Relaxed structures: amorphous Si58Na30Ba12 oxide

A learned potential made each cell by melting and quenching, and DFT then relaxed it at 0 K.

A cell of the glass, with its volume free (Ba5Na12O59Si24), relaxed in r2SCAN+rVV10:
100
Lattice="11.3905 0 0 0 11.3905 0 0 0 11.3905" pbc="T T T"
O 8.296 5.006 0.051
Si 10 9.951 0.467
O 2.483 2.733 0.677
O 0.045 6.747 0.947
Si 0.148 5.083 0.995
O 11.336 9.338 1.147
O 3.18 9.893 1.066
O 8.322 1.149 1.278
Na 5.767 3.198 1.438
O 8.759 9.975 1.509
Na 2.929 0.683 1.705
Si 8.614 5.003 1.665
O 10.197 4.545 1.784
O 1.458 4.845 1.989
Si 0.233 7.95 1.996
Si 2.445 3.518 2.113
O 8.529 6.548 2.237
O 7.636 4.011 2.405
O 1.795 8.026 2.402
Si 3.179 8.992 2.386
Si 8.293 11.293 2.395
O 3.837 3.935 2.749
O 4.416 8.032 2.653
Na 6.638 8.472 2.749
O 6.692 11.072 2.713
Na 9.372 2.568 2.872
O 1.613 2.409 2.996
O 10.639 7.815 3.267
O 9.192 0.149 3.647
O 4.336 0.696 3.639
Si 9.202 7.043 3.668
O 2.856 9.892 3.778
Si 5.947 0.341 4.03
Ba 3.251 6.098 4.02
Na 6.464 3.97 4.297
Si 0.887 2.611 4.446
O 8.26 8.089 4.389
O 10.728 2.596 4.478
O 9.607 5.705 4.511
Si 3.81 10.856 4.621
Na 9.973 9.664 4.712
O 6.673 1.504 4.78
O 5.393 10.367 4.887
O 1.504 4.073 5.053
O 1.542 1.444 5.368
Na 9.038 1.53 5.5
O 5.135 5.361 5.571
O 8.221 3.727 5.785
Si 9.312 4.853 5.878
O 3.285 11.2 6.114
O 1.027 6.395 6.196
Si 0.869 4.781 6.365
Na 7.56 7.749 6.531
O 10.92 8.696 6.534
O 10.73 4.359 6.581
Si 2.378 1.074 6.691
O 3.459 2.31 7.006
Si 4.899 5.951 7.035
O 8.896 6.029 6.972
O 3.688 7.096 7.052
Na 5.134 10.081 7.115
Si 0.419 7.569 7.204
Ba 6.386 2.699 7.287
O 8.982 0.587 7.682
O 1.678 4.231 7.687
O 6.124 6.569 7.824
O 1.479 0.791 7.951
Si 3.123 3.537 8.032
O 4.316 4.624 7.954
O 1.615 8.306 8.044
O 6.308 0.2 8.164
Ba 11.096 10.55 8.324
O 11.013 6.73 8.385
Si 3.208 7.938 8.423
Si 9.515 6.128 8.468
O 8.099 9.617 8.538
Si 7.822 11.282 8.529
O 3.941 9.324 8.71
O 9.539 4.665 9.162
Na 0.083 3.204 9.263
O 8.541 7.121 9.289
O 2.967 2.958 9.525
O 7.098 3.642 9.551
O 3.253 7.025 9.744
Si 8.217 8.61 9.852
O 7.957 0.29 10.167
Si 8.496 3.942 10.199
Ba 5.827 6.14 10.316
Na 2.369 5.204 10.429
O 9.656 9.078 10.546
Ba 5.141 10.565 10.616
O 9.333 2.568 10.665
O 6.954 8.618 10.792
Si 3.755 2.854 10.998
O 0.369 4.519 10.953
Na 2.055 8.436 11.045
Si 8.948 1.084 11.165
O 4.427 4.277 11.235
O 10.288 0.099 11.313
O 4.632 1.556 11.279

A cell of the glass, with its volume free (Ba5Na12O57Si23), relaxed in r2SCAN+rVV10:
97
Lattice="11.3614 0 0 0 11.3614 0 0 0 11.3614" pbc="T T T"
O 6.787 0.654 0.007
Si 1.933 0.646 0.231
O 0.317 8.832 0.371
O 8.56 3.558 0.452
O 1.509 2.096 0.623
Na 2.219 4.171 0.795
O 8.254 6.146 0.799
O 9.323 1.281 0.944
O 11.231 4.934 0.893
O 6.362 8.048 0.89
O 6.067 4.635 0.972
Si 7.976 7.716 1.038
Si 7.828 0.602 1.195
Si 7.627 4.69 1.196
O 4.289 9.469 1.53
O 2.262 11.158 1.582
Si 8.836 2.705 1.922
O 8.01 10.522 1.899
Si 0.395 8.721 2.001
Si 0.114 5.685 2.249
Si 5.358 8.42 2.186
Na 11.157 0.58 2.273
O 11.117 7.263 2.33
O 1.985 8.661 2.406
Si 2.981 9.957 2.409
O 7.564 1.706 2.456
O 1.699 5.471 2.64
O 8.37 8.109 2.571
O 10.284 2.699 2.743
O 8.092 4.142 2.689
O 4.782 7.152 2.923
O 11.04 9.8 2.911
Si 7.802 9.56 3.183
O 6.19 9.306 3.298
O 10.585 5.166 3.584
O 3.522 3.788 3.67
Ba 5.681 4.93 3.755
O 3.257 10.409 3.918
Si 10.834 3.614 4.008
Si 2.275 4.757 4.013
O 1.076 3.587 4.313
Na 9.959 7.89 4.275
O 8.401 9.978 4.581
Na 1.023 10.162 4.751
Ba 3.077 1.578 5
O 2.551 5.862 5.132
O 0.615 0.938 5.295
Ba 7.949 1.107 5.305
O 10.084 2.904 5.266
Ba 3.978 8.164 5.404
O 5.457 1.805 6.149
Si 11.022 1.823 6.23
O 6.315 7.419 6.27
O 6.134 4.739 6.414
Na 1.142 6.779 6.593
O 10.078 7.853 6.577
Na 7.879 9.024 6.562
O 1.67 9.027 6.707
O 9.946 0.93 7.005
O 0.469 2.927 7.135
Si 6.743 6.167 7.112
O 8.317 5.945 7.314
Na 10.832 10.123 7.264
O 10.865 5.438 7.408
Si 9.767 6.64 7.558
Si 5.856 1.512 7.674
O 3.782 4.288 7.718
Si 5.384 4.332 7.835
O 7.159 0.628 7.858
Si 2.42 9.534 8.043
O 3.957 9.125 8.138
O 2.241 11.209 8.068
Si 0.01 4.066 8.209
O 4.655 0.767 8.514
O 5.998 2.985 8.5
O 5.946 5.737 8.553
O 2.53 2.319 8.838
O 7.891 8.976 8.786
O 1.413 4.633 8.886
Si 3.112 0.85 8.983
Na 8.948 1.652 8.951
Si 2.855 3.906 9.048
O 9.77 7.117 9.158
O 10.3 3.565 9.255
O 1.565 9.102 9.406
Si 9.143 8.569 9.648
O 10.371 9.665 9.567
Ba 5.847 10.081 9.836
O 3.672 4.231 10.366
Si 0.43 9.7 10.39
O 3.214 0.44 10.563
Na 9.871 5.359 10.611
Na 5.069 5.936 10.809
O 0.692 11.248 10.806
Na 5.517 2.702 11.057
O 8.775 8.473 11.24
Na 10.919 2.842 11.288

A cell of the glass, with its volume free (Ba5Na12O59Si24), relaxed in r2SCAN+rVV10:
100
Lattice="11.5949 0 0 0 11.5949 0 0 0 11.5949" pbc="T T T"
Na 7.276 5.829 0.418
O 1.293 3.535 0.932
O 5.278 1.886 1.103
Si 6.465 2.944 1.153
Si 5.271 8.801 1.276
Si 8.818 1.174 1.559
Ba 10.689 4.238 1.642
O 6.39 7.678 1.618
O 6.139 4.385 1.731
O 3.8 8.383 1.743
Na 0.881 1.525 1.755
O 1.458 6.991 1.838
O 8.871 6.841 1.926
O 10.304 1.437 2.032
O 7.791 2.361 2.034
Ba 3.494 4.39 1.969
Na 10.879 7.858 1.982
O 5.781 10.176 2.082
O 8.266 11.329 2.134
Na 4.521 0.676 2.705
Si 7.646 7.458 2.744
Si 2.651 7.632 2.7
Si 7.177 10.453 2.934
O 2.517 1.437 3.152
O 7.88 9.045 3.275
Na 10.423 11.326 3.513
Na 7.437 4.277 3.598
O 2.114 8.937 3.593
O 3.374 6.604 3.709
O 10.982 9.177 3.754
O 7.22 6.626 4.038
O 0.724 3.176 4.123
O 9.82 4.224 4.191
O 6.729 11.277 4.258
Si 2.112 2.303 4.403
Si 0.771 9.166 4.509
O 3.28 3.427 4.755
O 5.093 1.502 4.919
Si 11.011 3.602 5.041
O 5.795 4.181 5.098
Na 3.598 9.979 5.166
O 1.139 10.63 5.166
Na 1.88 5.91 5.257
Si 4.75 3.067 5.453
Na 9.139 9.434 5.49
O 9.658 11.549 5.516
Si 6.133 0.44 5.572
O 0.825 8.003 5.675
O 1.933 1.461 5.768
Ba 5.237 6.693 5.838
Ba 8.956 6.148 5.915
O 10.61 2.401 6.016
O 11.568 4.848 5.99
Si 1.42 0.078 6.389
O 7.06 8.684 6.38
O 5.454 10.833 6.476
Si 10.31 0.906 6.58
O 7.11 1.231 6.59
O 3.557 8.601 6.941
O 4.525 2.838 7.03
O 0.102 0.342 7.25
Si 0.26 7.948 7.241
O 10.269 8.113 7.216
Si 6.403 9.752 7.333
O 2.601 11.047 7.277
Si 0.194 4.947 7.639
O 7.172 6.312 7.773
O 0.753 6.48 7.779
Si 7.859 0.693 7.944
O 9.397 1.095 7.917
Si 2.688 9.523 7.904
O 7.599 10.687 8.004
O 1.132 9.029 8.104
O 1.135 3.867 8.232
O 10.225 4.912 8.188
Si 4.908 3.462 8.466
O 6.519 3.867 8.544
O 4.19 4.985 8.499
Na 8.42 8.179 8.516
O 5.799 9.103 8.719
Si 6.981 5.359 9.025
O 7.341 1.343 9.343
O 3.374 9.83 9.389
O 4.401 2.514 9.613
O 3.93 7.381 9.71
Si 9.811 4.678 9.763
Si 4.598 8.841 9.787
O 8.36 5.429 9.923
Si 4.282 5.807 9.929
O 9.456 3.076 9.975
Ba 1.966 2.845 10.244
O 5.917 5.862 10.19
Si 8.197 2.187 10.463
Na 5.377 0.903 10.666
O 10.87 5.215 10.796
O 3.372 5.175 11.049
O 7.152 3.138 11.243
O 5.212 9.169 11.273
Na 1.318 6.046 11.352
O 8.705 1.056 11.519

A cell of the glass, with its volume free (Ba5Na12O57Si23), relaxed in r2SCAN+rVV10:
97
Lattice="11.0523 0 0 0 11.0523 0 0 0 11.0523" pbc="T T T"
O 11.024 0.463 0.123
O 8.9 2.081 0.056
Si 10.815 4.596 0.165
Si 8.122 8.185 0.3
Na 3.857 8.623 0.38
O 0.251 3.081 0.484
O 6.834 3.727 0.51
Si 5.785 2.388 0.721
O 9.566 7.515 0.768
O 4.278 2.821 0.866
Na 7.932 0.321 1.013
Si 1.29 10.962 1.047
O 4.315 6.415 1.169
Na 3.951 0.494 1.463
O 10.871 5.404 1.539
Na 6.472 5.836 1.635
O 7.12 8.157 1.578
O 0.528 9.589 1.665
O 5.041 9.765 1.98
Si 9.853 6.55 2.075
O 1.698 0.873 2.236
O 6.32 1.807 2.213
O 2.261 7.691 2.232
Na 2.591 2.928 2.336
Si 3.31 6.369 2.399
O 2.421 5.071 2.635
Si 6.343 9.194 2.617
O 8.576 5.959 2.79
Si 0.973 8.486 2.759
O 7.549 10.265 2.927
O 10.759 7.483 3.096
O 9.101 1.317 3.552
Na 8.884 3.69 3.6
Si 5.998 2.085 3.754
O 4.028 6.605 3.903
O 6.166 8.365 4.048
Si 8.162 0.165 4.14
O 4.399 1.982 4.068
O 6.472 3.63 4.111
O 1.216 9.238 4.171
Ba 0.436 0.887 4.636
O 6.75 0.968 4.706
O 3.785 8.882 4.766
Si 4.932 7.595 4.877
Ba 1.74 5.38 5.036
Ba 8.467 7.321 5.045
O 6.121 6.118 5.147
O 2.111 2.808 5.156
O 10.084 4.978 5.23
O 8.819 10.209 5.206
Si 5.851 4.557 5.34
Si 2.331 9.204 5.386
Si 3.669 2.644 5.456
O 4.279 4.208 5.492
Na 4.662 10.912 5.503
O 2.333 10.614 6.083
O 1.759 7.942 6.324
O 6.668 3.895 6.62
O 4.979 7.774 6.555
O 4.25 1.834 6.682
O 9.725 2.783 6.716
Si 10.029 4.371 6.693
Na 6.481 1.448 7.209
O 0.069 0.633 7.315
O 0.348 4.717 7.503
Ba 9.623 9.62 7.541
O 8.825 5.109 7.562
O 5.225 10.302 7.649
Si 9.941 1.584 7.832
O 7.95 7.725 7.822
Si 4.743 8.802 7.824
Si 7.347 4.517 7.942
Si 1.876 7.782 7.983
O 8.573 0.806 8.122
O 2.278 6.21 8.238
Ba 2.615 0.861 8.426
O 3.173 8.707 8.368
O 6.397 5.669 8.526
Si 1.483 4.84 8.698
O 0.5 8.171 8.694
Si 6.877 7.197 8.872
O 7.577 3.356 9.045
O 2.42 3.625 8.987
Na 9.815 6.548 9.143
O 5.569 8.13 9.095
O 10.589 2.296 9.187
Na 6.819 10.716 9.385
O 0.602 5.317 10.043
O 7.555 7.012 10.355
Si 8.087 3.41 10.589
Na 10.854 9.146 10.629
O 8.427 9.549 10.606
O 6.196 1.272 10.73
Si 10.491 1.906 10.748
O 9.245 4.583 10.688
Na 3.751 4.637 10.755
O 2.407 10.535 11.046

A cell of the glass, with its volume free (Ba5Na12O57Si23), relaxed in r2SCAN+rVV10:
97
Lattice="11.2662 0 0 0 11.2662 0 0 0 11.2662" pbc="T T T"
O 4.128 5.07 0.215
Ba 10.526 7.555 0.334
O 0.521 1.098 0.393
O 2.269 3.171 0.529
O 9.026 9.665 0.47
O 5.507 0.032 0.631
Si 3.866 3.499 0.633
Na 2.621 8.322 1.014
O 0.841 9.788 0.987
Si 0.585 11.205 1.66
Na 6.691 2.423 1.842
O 8.577 6.12 1.926
O 4.453 3.095 2.02
O 10.511 4.137 2.02
Si 9.231 10.08 2.001
O 10.253 0.087 2.156
Si 9.877 5.382 2.681
O 1.538 0.556 2.777
O 9.991 8.858 2.815
O 7.831 10.287 2.805
Ba 4.202 0.6 2.893
O 2.939 6.893 2.922
Na 0.321 2.521 3.022
O 6.749 4.339 3.005
Na 5.775 8.788 3.043
O 11.004 6.546 3.07
Si 7.556 5.683 3.207
O 3.527 9.433 3.401
O 6.867 1.267 3.808
Ba 4.32 4.979 3.815
O 6.7 6.873 3.842
Si 10.852 8.006 3.877
Si 2.747 8.133 3.898
O 8.963 5.218 4.103
O 1.121 8.543 4.098
Si 7.369 11.077 4.197
O 1.884 3.606 4.271
Na 8.25 2.946 4.383
Na 1.688 10.78 4.752
O 6.281 10.122 4.918
O 10.377 2.642 5.071
O 3.75 1.816 5.199
O 8.732 11.042 5.156
O 10.155 7.786 5.29
Si 2.524 2.774 5.46
Ba 0.098 5.192 5.51
O 3.25 7.677 5.456
Ba 7.599 8.023 5.977
Na 4.817 0.116 6.297
O 1.379 1.961 6.376
Si 10.996 2.036 6.378
O 3.005 4.143 6.437
O 2.876 10.113 6.577
Si 9.07 11.116 6.735
O 10.6 0.502 6.839
Si 3.185 8.578 6.823
O 5.607 4.433 7.204
O 8.08 1.002 7.392
Na 10.773 8.371 7.452
O 8.918 9.756 7.532
O 10.619 3.075 7.613
Si 4.074 4.045 7.624
O 4.644 8.412 7.69
O 8.014 5.345 7.753
O 10.684 6.027 7.793
O 2.087 7.858 7.841
Na 1.56 0.034 7.97
O 4.03 2.509 8.103
Si 6.798 4.458 8.35
Si 9.357 5.864 8.67
O 7.15 2.938 8.777
Si 7.942 1.537 8.908
O 3.653 5.046 8.863
Na 1.373 5.613 8.983
O 0.547 9.597 9.12
Si 10.314 3.153 9.203
O 4.808 0.407 9.275
Si 4.598 8.63 9.319
Si 1.724 8.557 9.354
Si 3.953 1.734 9.509
O 8.98 7.16 9.487
O 9.419 1.832 9.573
O 9.571 4.512 9.626
O 6.146 5.129 9.675
Na 8.151 9.17 9.673
O 3.185 9.307 9.743
O 2.396 1.389 9.838
O 7.301 0.431 9.892
O 5.88 9.481 9.855
O 0.471 3.125 9.954
Si 4.653 5.624 10.062
O 4.668 7.219 10.111
O 1.502 7.347 10.374
Na 10.508 10.874 10.419
Si 5.86 11.056 10.398
O 4.572 2.666 10.664
Si 1.391 2.177 10.888

A cell of the glass, with its volume free (Ba4Na12O56Si23), relaxed in r2SCAN+rVV10:
95
Lattice="11.157 0 0 0 11.157 0 0 0 11.157" pbc="T T T"
O 3.296 3.607 0.023
Si 5.786 9.12 0.029
O 7.544 0.713 0.125
Si 1.754 3.46 0.256
O 9.34 9.908 0.331
O 1.012 4.915 0.44
O 4.497 8.521 0.691
O 6.913 5.94 0.834
O 10.568 7.036 0.787
Si 7.319 4.389 0.855
O 6.966 9.438 1.141
O 8.949 4.135 1.226
Si 8.067 10.666 1.157
Si 1.868 0.82 1.53
O 1.445 2.431 1.538
Si 0.417 6.059 1.504
O 6.399 3.503 1.796
Na 2.826 9.237 1.959
Na 4.215 3.39 2.095
O 1.636 6.971 2.138
Na 10.756 9.045 2.148
O 3.392 0.685 2.164
O 0.963 10.903 2.227
O 8.478 0.066 2.555
O 3.746 5.508 2.614
Si 9.629 4.22 2.73
O 10.992 5.125 2.713
Ba 6.018 6.786 3.04
Si 2.778 6.581 3.304
O 9.9 2.812 3.393
Na 10.49 0.583 3.487
O 5.581 10.998 3.526
Si 4.242 0.653 3.556
O 8.533 5.145 3.575
Ba 7.242 2.136 3.666
O 3.554 7.926 3.706
O 4.438 2.258 4.05
O 10.188 9.574 4.282
Na 7.724 10.198 4.412
Na 0.898 3.838 4.587
O 1.949 5.96 4.578
O 3.36 0.374 4.978
O 6.397 4.819 5.039
O 6.876 8.277 4.962
Si 7.959 5.049 5.109
Si 3.701 1.936 5.551
Si 10.515 9.01 5.71
O 8.878 3.876 5.796
O 0.234 7.628 5.793
Ba 4.464 9.178 5.779
O 2.491 2.827 5.961
Si 1.341 6.445 6.018
O 8.394 6.371 5.958
Si 7.787 7.87 6.197
O 7.607 1.772 6.496
O 9.1 8.761 6.537
O 0.211 10.086 6.645
O 4.942 1.962 6.65
O 6.186 10.729 6.659
O 0.725 5.202 6.769
O 2.627 7.131 6.819
Na 5.214 4.34 6.883
Si 6.257 1.055 7.136
Si 8.491 3.002 7.137
Na 9.853 5.498 7.357
O 6.822 7.854 7.508
Na 0.915 3.109 7.584
O 7.355 3.971 7.851
O 9.749 2.777 8.05
Si 0.824 10.124 8.121
O 2.175 9.242 8.254
Si 2.756 7.7 8.356
O 1.202 0.522 8.517
O 4.406 7.845 8.506
O 6.425 1.31 8.762
Si 5.957 7.41 8.757
O 6.001 5.779 8.948
Si 7.444 4.927 9.179
O 10.837 9.614 9.211
O 8.326 10.666 9.2
O 8.737 5.846 9.272
O 2.126 6.832 9.496
Si 6.955 0.225 9.819
Na 11.121 6.38 9.834
Si 0.902 1.121 9.999
Si 9.728 10.5 10.015
O 0.971 2.751 10.094
O 6.487 8.029 10.145
O 5.7 10.423 10.193
O 10.488 0.768 10.321
Na 9.442 2.849 10.354
O 7.293 3.883 10.424
O 1.944 0.491 11.059
Ba 4.014 6.007 11.124
Na 8.507 7.295 11.15
